Relaxed structures from a DFT study of an O vacancy near the interface of amorphous Al2O3 on amorphous InGaZn4O7

They can include metastable forms and reference structures, such as a clean host or a free molecule. Learned potentials proposed many of the starting structures, and made any amorphous part.

A periodic cell (Al104Ga22In22O309Zn88, charge +1, net moment 1 μB), relaxed in HSE06:
545
Lattice="11 11 0 -11 11 0 0 0 25.5228" pbc="T T T"
Zn 3.57 15.42 0.026
Zn 3.391 4.46 0.07
Al 3.618 12.359 0.055
O -2.446 7.762 0.155
Zn 0.539 12.366 0.172
O 5.517 14.897 0.161
O -2.459 18.708 0.185
Zn 0.566 1.345 0.251
Al -0.272 4.589 0.342
Al -0.294 15.594 0.3
Zn 2.196 7.079 0.426
Zn -0.497 7.918 0.396
Zn -5.905 8.65 0.361
Zn 5.083 8.672 0.419
Zn 2.222 18.034 0.39
Ga -4.352 11.526 0.505
Ga 6.65 11.499 0.516
In -3.494 16.779 0.475
Zn -0.482 18.891 0.474
O 7.007 9.722 0.597
O -3.983 9.756 0.557
In -3.409 5.827 0.655
O -7.79 8.893 0.751
O 3.195 8.892 0.779
O 3.007 5.679 1.428
O -4.984 7.218 1.407
O 6.027 7.157 1.381
Zn -2.403 13.347 1.406
Zn 8.613 13.308 1.43
O 3 16.644 1.403
O -7.058 12.882 1.647
O 3.954 12.881 1.704
O -0.57 1.588 1.841
O -0.584 12.582 1.798
O -3.263 15.094 1.975
O -3.237 4.001 2.053
O -0.115 4.503 2.124
O 0.877 7.63 2.083
In 7.754 8.408 2.133
In -3.259 8.467 2.1
O -4.106 12.399 2.105
O 6.864 12.378 2.109
O -0.101 15.478 2.067
O 0.89 18.618 2.072
In 5.709 14.215 2.268
Zn -6.536 6.544 2.374
Zn 4.498 6.523 2.421
In -5.31 14.241 2.417
O -2.331 6.604 2.533
Zn 1.356 5.733 2.599
Zn -8.636 8.944 2.611
Zn 2.37 8.948 2.639
Zn 1.366 16.711 2.568
O -2.159 17.699 2.685
Zn -0.294 10.931 2.796
Zn 10.747 10.923 2.837
O -1.471 9.379 2.938
O -9.307 10.738 2.907
O -1.482 20.427 2.923
O 1.667 10.719 3.036
Ga -7.946 11.994 3.029
Ga 3.045 11.988 3.062
Zn 0.327 13.817 3.141
Zn 0.337 2.82 3.173
O 4.864 15.897 3.309
O 4.773 4.915 3.447
Zn -0.517 7.721 3.531
Zn -0.539 18.718 3.527
In -2.078 4.847 3.637
O -7.216 7.939 3.609
O 3.792 7.936 3.618
O -4.05 9.593 3.63
O 6.932 9.559 3.626
In -2.078 15.864 3.644
O 2.186 2.482 3.795
O 4.392 11.029 3.842
O -6.589 11.066 3.829
O 2.169 13.476 3.795
Zn -4.657 11.648 3.859
Zn 6.297 11.648 3.85
Zn -5.729 8.966 4.438
O -5.346 13.53 4.401
O 5.537 13.555 4.362
O 1.944 16.475 4.445
O 1.9 5.512 4.478
Zn 5.281 8.947 4.472
Ga -2.361 10.008 4.593
Ga 8.625 10.007 4.574
O -0.805 14.425 4.649
In 3.429 14.881 4.64
O -0.807 3.422 4.687
In 3.325 3.912 4.76
Zn -5.255 5.736 4.843
O -0.734 11.173 4.779
O 10.267 11.173 4.805
O 0.888 19.38 4.841
Zn 5.697 5.74 4.947
O 0.909 8.4 4.854
O -1.066 6.33 5.021
Zn 2.597 7.351 5.085
O -1.046 17.278 5.144
Zn 2.584 18.334 5.065
Zn 0.995 10.343 5.231
O -3.432 5.029 5.28
O 7.653 11.415 5.343
O -3.452 16.038 5.274
Zn -10.087 10.291 5.389
O -3.324 11.403 5.385
O -4.657 7.388 5.559
O 6.336 7.388 5.617
Zn -6.738 11.514 5.711
Zn 4.262 11.504 5.725
In 0.329 4.857 5.762
O -2.079 8.639 5.785
In 0.382 15.819 5.754
O -2.079 19.627 5.755
Ga -2.885 6.876 5.911
Zn 9.403 12.539 5.945
Ga -2.881 17.868 5.923
Zn -1.594 12.52 5.962
O 4.636 15.652 6.089
O -5.956 9.755 6.2
O 5.054 9.76 6.217
O -8.588 11.247 6.203
O 2.413 11.246 6.204
In -4.533 14.233 6.217
In 6.443 14.232 6.183
O -6.378 15.599 6.168
In -0.263 7.956 6.598
In -0.278 18.889 6.599
O 1.797 3.61 6.662
O 1.809 14.591 6.686
O 3.237 18.735 6.837
O 3.244 7.737 6.854
Zn -4.392 10.802 6.919
Zn 6.621 10.81 6.911
Zn 1.523 1.674 7.05
O -5.624 12.464 7.031
O 5.377 12.47 7.03
Zn 1.524 12.669 7.053
O 8.184 13.46 7.143
Zn -5.666 8.139 7.232
O -2.795 13.467 7.165
Zn 5.338 8.162 7.279
O 0.547 6.18 7.43
Zn -8.175 9.605 7.419
Zn 2.794 9.607 7.439
O 0.722 20.495 7.409
O 0.747 9.497 7.459
O 0.584 17.151 7.458
O -0.296 1.475 7.602
O -0.294 12.473 7.606
O -2.274 6.915 7.731
O -2.259 17.937 7.748
Zn 4.7 5.11 8.043
Zn 4.684 16.12 7.978
Zn 2.328 6.803 8.243
O 6.256 15.048 8.191
O -4.719 15.052 8.227
Zn 2.342 17.797 8.242
O -4.254 9.629 8.444
O 6.752 9.643 8.448
Ga 1.969 3.853 8.53
O -5.404 6.761 8.539
Ga 1.976 14.846 8.541
Zn -1.299 2.861 8.554
O 5.604 6.764 8.568
Zn -6.757 12.196 8.584
Zn 4.241 12.19 8.588
Zn -1.279 13.868 8.567
Zn 0.044 21.824 8.642
Zn 0.047 10.832 8.655
Zn -3.693 5.635 8.837
Zn -3.986 13.369 8.822
Zn 6.991 13.373 8.805
O -7.161 10.316 8.93
O 3.841 10.308 8.936
O -8.438 13.139 8.891
O 2.567 13.13 8.909
Zn -3.672 16.645 8.863
Zn -0.762 5.732 8.969
Zn -0.732 16.726 8.981
O 3.103 5.136 9.138
In -2.677 8.521 9.143
O 3.124 16.127 9.132
In 8.323 8.527 9.155
O -2.214 4.471 9.346
O 0.392 4.016 9.416
O 0.407 15.002 9.446
O -2.193 15.479 9.362
O -1.492 10.128 9.698
O 9.514 10.13 9.698
O 2.355 7.751 9.864
O -5.307 12.408 9.939
O 5.691 12.404 9.943
O 2.361 18.751 9.86
Zn -5.296 10.245 10.094
Zn 5.701 10.247 10.103
O -2.424 13.048 10.092
O 8.56 13.043 10.08
O -9.821 10.966 10.245
O -0.545 7.129 10.283
O 1.175 10.968 10.264
O -0.532 18.13 10.292
O -3.46 7.095 10.417
Zn -5.469 7.281 10.401
Zn 5.539 7.283 10.425
O -3.452 18.101 10.436
In -8.144 9.617 10.692
In 2.852 9.617 10.701
Ga -2.424 11.375 10.829
Ga 8.574 11.374 10.827
In -8.852 12.692 10.973
In 2.148 12.693 10.988
Ga -2.576 3.678 11.11
Ga 1.095 7.267 11.074
Ga -2.564 14.684 11.121
Ga 1.109 18.266 11.079
Zn 3.474 5.103 11.249
O -6.233 8.848 11.246
Zn 3.482 16.1 11.239
O 4.766 8.849 11.259
Zn 0.408 4.399 11.384
Zn -0.211 9.969 11.405
O -3.814 10.385 11.364
O 7.193 10.371 11.368
Ga -5.587 13.475 11.397
Ga 5.409 13.465 11.407
O -4.383 14.893 11.373
O 6.608 14.887 11.365
Zn 0.417 15.401 11.407
Zn -0.204 20.975 11.403
O -7.289 14.179 11.502
O 3.711 14.178 11.522
Zn -2.016 6.959 11.733
Zn -1.998 17.958 11.741
O -1.398 4.928 11.845
O -7.522 11.319 11.824
O 3.48 11.317 11.834
O -6.048 6.144 11.949
O -1.391 15.937 11.862
O 4.95 6.138 11.961
O 1.709 5.769 12.055
O 1.202 8.815 12.056
O 1.72 16.772 12.064
O 1.209 19.82 12.053
O 0.738 2.656 12.156
O -1.203 11.422 12.182
O 9.802 11.429 12.172
O 0.738 13.655 12.172
O -1.59 8.652 12.658
O -1.587 19.651 12.67
Zn -4.527 5.296 12.781
Zn -4.522 16.298 12.791
O -2.536 2.63 12.898
O -2.527 13.634 12.896
Zn 4.735 7.847 12.991
Zn -6.261 7.851 12.981
Zn -3.248 9.586 13.024
Zn 7.754 9.58 13.035
Ga -0.806 1.977 13.127
O -5.367 12.634 13.135
O 5.636 12.622 13.144
Ga -0.802 12.969 13.131
Al -6.879 11.535 13.42
Al 4.118 11.534 13.432
O -2.997 6.234 13.612
O -2.995 17.231 13.634
Zn 0.024 8.585 13.702
Zn 0.035 19.578 13.699
Zn -1.33 5.283 13.793
Zn -1.328 16.279 13.81
O 3.008 7.538 13.88
O 3.015 18.536 13.886
Al 2.01 6.074 14.018
Al 2.016 17.074 14.038
Zn 1.576 2.686 14.14
O -4.651 8.328 14.107
O 6.336 8.305 14.132
Ga -3.875 13.413 14.114
Ga 7.119 13.418 14.122
Zn -6.681 14.251 14.07
Zn 4.312 14.255 14.08
O 2.741 4.435 14.222
O 0.228 6.669 14.23
Zn 1.571 13.69 14.163
O 2.73 15.432 14.243
O 0.232 17.669 14.245
O -6.764 9.988 14.336
O 4.229 9.985 14.35
O -7.803 12.66 14.3
O 3.195 12.662 14.308
O 6.189 15.063 14.342
O 0.197 1.247 14.426
O -0.453 3.736 14.388
O 0.199 12.248 14.436
O -0.455 14.734 14.409
O -4.803 15.059 14.35
O -3.782 10.643 14.608
O 7.216 10.611 14.63
Al -8.134 8.926 14.941
Al 2.857 8.919 14.947
O 1.243 9.63 14.859
O 1.246 20.628 14.852
Al -3.426 7.313 14.97
Al -3.423 18.308 14.988
Al 5.786 9.745 15.264
Al -5.2 9.759 15.251
Al -10.633 10.999 15.561
Al 0.374 11.006 15.576
O -1.953 7.82 15.839
O -3.194 12.887 15.768
O 7.793 12.869 15.779
O -1.967 18.83 15.869
O 4.375 5.698 15.996
O 1.839 6.015 15.976
Al 0.198 6.708 16.05
O -1.281 10.42 15.967
O 9.72 10.419 15.982
Al -2.867 11.179 15.979
Al 8.125 11.163 15.998
O 4.352 16.693 16.007
O 1.832 17.013 16.002
Al -0.229 3.777 16.103
Al 2.973 4.441 16.121
Al -0.24 14.775 16.123
Al 2.969 15.441 16.148
Al -5.101 15.752 16.063
Al 5.899 15.776 16.055
Al 0.195 17.702 16.065
O 1.504 3.257 16.246
O -4.182 6.374 16.229
O -6.412 14.243 16.163
O 4.6 14.246 16.167
O 1.496 14.268 16.278
O -4.111 17.338 16.28
O -0.882 5.419 16.589
O -7.802 8.422 16.586
O 3.186 8.398 16.589
O -5.667 11.154 16.553
O 5.333 11.152 16.571
O -0.91 16.421 16.593
O -4.616 8.904 16.699
O 6.326 8.871 16.716
O -3.599 4.156 16.973
Al -1.268 8.956 16.962
O -3.626 15.13 17.012
Al -1.264 19.96 16.984
O 0.331 8.182 17.068
O -10.098 11.533 17.066
O 0.906 11.552 17.077
Al -6.172 12.768 17.098
Al 4.848 12.78 17.109
O 0.334 19.182 17.075
O -1.147 2.881 17.233
O -1.149 13.865 17.254
Al 3.505 6.503 17.372
Al 3.518 17.496 17.401
Al 1.622 1.993 17.508
Al -2.442 5.361 17.535
Al 1.621 13.01 17.544
Al -3.038 13.511 17.531
Al 7.974 13.541 17.515
Al -2.499 16.391 17.501
O -3.261 11.031 17.725
O 7.74 10.952 17.739
Al -4.566 7.455 17.787
Al 6.42 7.453 17.814
Al 1.919 8.641 17.825
Al 1.93 19.651 17.809
O 3.064 4.742 17.897
O -7.722 12.505 17.93
O 3.293 12.538 17.944
O 3.086 15.734 17.929
Al -4.913 10.244 17.974
Al 6.074 10.225 17.985
O -4.848 13.321 18.202
O 6.182 13.323 18.206
O 5.031 6.532 18.422
O -5.969 6.565 18.432
O -3.208 6.589 18.562
O 2.422 7.186 18.613
O -3.22 17.604 18.615
O 2.428 18.208 18.622
O -1.527 9.423 18.66
O -1.53 20.367 18.698
O -8.819 10.019 18.846
O 2.222 10.027 18.822
O 1.093 2.941 18.896
O 1.095 13.947 18.945
Al -0.8 3.058 19.087
O -1.83 4.558 19.092
O -4.996 8.819 19.073
O 5.983 8.8 19.101
O -2.213 12.897 19.103
O 8.803 12.871 19.062
Al -0.812 14.073 19.095
O -1.854 15.57 19.084
Al -2.058 11.133 19.229
Al 8.937 11.109 19.241
Al -7.692 11.316 19.246
Al 3.328 11.331 19.233
O -5.93 11.114 19.323
O 5.083 11.108 19.333
Al 2.475 4.183 19.42
Al 2.542 15.193 19.478
Al -5.312 14.083 19.689
Al 5.76 14.098 19.711
Al -0.995 8.494 20.047
O -7.095 14.124 20.032
O 1.168 16.305 20.045
O -4.534 4.692 20.053
O 1.133 5.268 20.075
Al -2.806 5.615 20.145
Al -5.792 5.936 20.07
Al 5.159 5.951 20.07
O 0.731 8.4 20.116
O 3.967 14.114 20.095
Al -2.828 16.612 20.126
Al -1.018 19.421 20.083
O -0.31 11.242 20.241
O -4.58 15.678 20.158
O 0.708 19.386 20.196
Al 2.025 6.95 20.316
O 10.645 11.224 20.272
Al 2.05 17.968 20.329
Al -9.853 10.13 20.421
Al 1.192 10.128 20.403
O -1.665 6.989 20.46
O -3.248 10.8 20.541
O 3.537 5.633 20.602
Al -5.941 8.645 20.558
Al 5.033 8.652 20.585
O 7.751 10.823 20.565
O 3.59 16.579 20.632
O -1.649 17.888 20.591
O -8.584 11.405 20.788
O 2.453 11.412 20.771
O -0.444 2.997 20.926
Al 6.099 11.343 20.854
Al -4.899 11.351 20.854
O -7.67 8.335 20.966
O 3.301 8.367 20.966
O -0.48 14.035 20.954
O -5.143 13.075 21.12
O 5.92 13.067 21.138
O 5.839 7.146 21.221
O -5.134 7.158 21.184
Al 0.6 4.315 21.423
Al 0.613 15.349 21.369
O -1.462 9.174 21.633
Al -0.237 12.411 21.641
O -1.576 20.134 21.627
Al -0.246 1.405 21.674
O -5.7 9.989 21.65
O 5.322 9.979 21.682
Al 4.282 13.637 21.832
Al -6.837 13.671 21.793
O 2.273 3.734 22.028
O -2.597 5.533 22.024
O 2.206 14.752 22.017
O 1.819 6.66 22.122
O -2.867 16.446 22.078
O 1.863 17.652 22.129
Al -1.964 7.285 22.183
Al -2.59 10.455 22.199
Al 8.405 10.504 22.226
O 0.974 10.042 22.339
Al -1.997 18.367 22.252
O -10.11 10.12 22.385
Al 3.305 5.383 22.463
O -1.719 12.062 22.512
O 9.25 12.12 22.547
O -6.171 15.188 22.532
Al 3.302 16.338 22.496
Al -8.659 11.332 22.585
Al 2.364 11.317 22.556
Al -7.991 8.067 22.737
Al 2.922 8.115 22.729
O -7.064 12.181 22.747
O 3.975 12.153 22.751
O 4.728 15.081 22.813
Al -4.459 15.567 22.785
O -0.196 15.904 22.849
O 1.081 1.659 22.927
O 1.091 12.608 22.898
O -0.175 4.768 22.964
O -3.359 7.937 22.99
O -4.152 11.32 22.954
O 6.848 11.326 23.014
Al -5.009 7.213 23.073
Al 5.891 7.29 23.141
O 7.597 7.858 23.11
O -6.769 6.821 23.161
O 4.161 6.888 23.153
O -3.247 14.313 23.159
Al -2.02 4.572 23.343
O -0.563 7.481 23.273
Al -1.872 15.5 23.274
O -0.565 18.517 23.291
Al -0.382 9.305 23.351
O -7.737 9.851 23.448
Al -5.922 10.57 23.365
Al 5.067 10.596 23.393
O 7.57 14.377 23.411
Al -0.371 20.322 23.435
O 3.255 9.873 23.484
Al -3.06 12.613 23.516
Al 0.836 6.362 23.649
Al 7.909 12.66 23.566
Al 0.852 17.388 23.636
Al 1.688 14.25 23.742
Al 1.705 3.267 23.757
O -2.04 9.939 23.878
O 8.957 9.918 23.891
O 2.291 5.103 24.033
Al 6.053 15.219 24.003
O -5.235 8.871 24.076
O 5.739 8.89 24.122
O 2.278 16.083 24.055
O -4.605 16.748 24.105
O -4.436 5.877 24.206
O 1.927 7.89 24.22
O 1.95 18.888 24.202
Al -3.306 8.893 24.539
Al 7.693 8.891 24.596
O -7.788 13.838 24.689
O 3.028 13.745 24.764
Al -8.867 9.6 24.979
Al 2.11 9.607 24.995
O 0.367 14.178 24.999
O -1.898 15.734 25.034
O -1.883 4.717 25.124
O 0.289 9.556 25.063
O -5.933 11.425 25.051
O 5.05 11.424 25.093
O 0.31 20.541 25.122
O 0.545 3.192 25.159
O -3.027 12.548 25.243
O -8.817 11.391 25.349
O 8.032 12.46 25.285
O 0.368 6.16 25.416
O 0.35 17.162 25.388
O 2.163 11.349 25.498
Al -7.352 12.375 25.505
